Relaxed crystal structures

Hf10MnSb5 (I422), relaxed in r2SCAN:
{"group": "I422", "cell": {"a": 11.001, "c": 5.557}, "sites": [["Hf", "4c", 0, 0.5, 0], ["Hf", "16k", 0.076, 0.218, 0.2412], ["Mn", "2a", 0, 0, 0], ["Sb", "2b", 0, 0, 0.5], ["Sb", "8j", 0.1641, 0.6641, 0.25]]}

Hf5MnSb2 (I4/mcm), relaxed in r2SCAN:
{"group": "I4/mcm", "cell": {"a": 10.957, "c": 5.512}, "sites": [["Hf", "4b", 0, 0.5, 0.25], ["Hf", "16k", 0.0733, 0.2054, 0], ["Mn", "4a", 0, 0, 0.25], ["Sb", "8h", 0.1634, 0.6634, 0]]}

Hf6MnSb2 (P-62m), relaxed in r2SCAN:
{"group": "P-62m", "cell": {"a": 7.664, "c": 3.696}, "sites": [["Hf", "3f", 0.2417, 0, 0], ["Hf", "3g", 0.6039, 0, 0.5], ["Mn", "1b", 0, 0, 0.5], ["Sb", "2c", "1/3", "2/3", 0]]}

Hf6MnTe2 (P-62m), relaxed in r2SCAN:
{"group": "P-62m", "cell": {"a": 7.687, "c": 3.632}, "sites": [["Hf", "3f", 0.2403, 0, 0], ["Hf", "3g", 0.5986, 0, 0.5], ["Mn", "1b", 0, 0, 0.5], ["Te", "2c", "1/3", "2/3", 0]]}

Hf5MnSn3 (P63/mcm), relaxed in r2SCAN:
{"group": "P6_3/mcm", "cell": {"a": 8.588, "c": 5.767}, "sites": [["Hf", "4d", "1/3", "2/3", 0], ["Hf", "6g", 0.2499, 0, 0.25], ["Mn", "2b", 0, 0, 0], ["Sn", "6g", 0.6051, 0, 0.25]]}

Hf6MnBi2 (P-62m), relaxed in r2SCAN:
{"group": "P-62m", "cell": {"a": 7.775, "c": 3.743}, "sites": [["Hf", "3f", 0.2371, 0, 0], ["Hf", "3g", 0.6144, 0, 0.5], ["Mn", "1b", 0, 0, 0.5], ["Bi", "2c", "1/3", "2/3", 0]]}
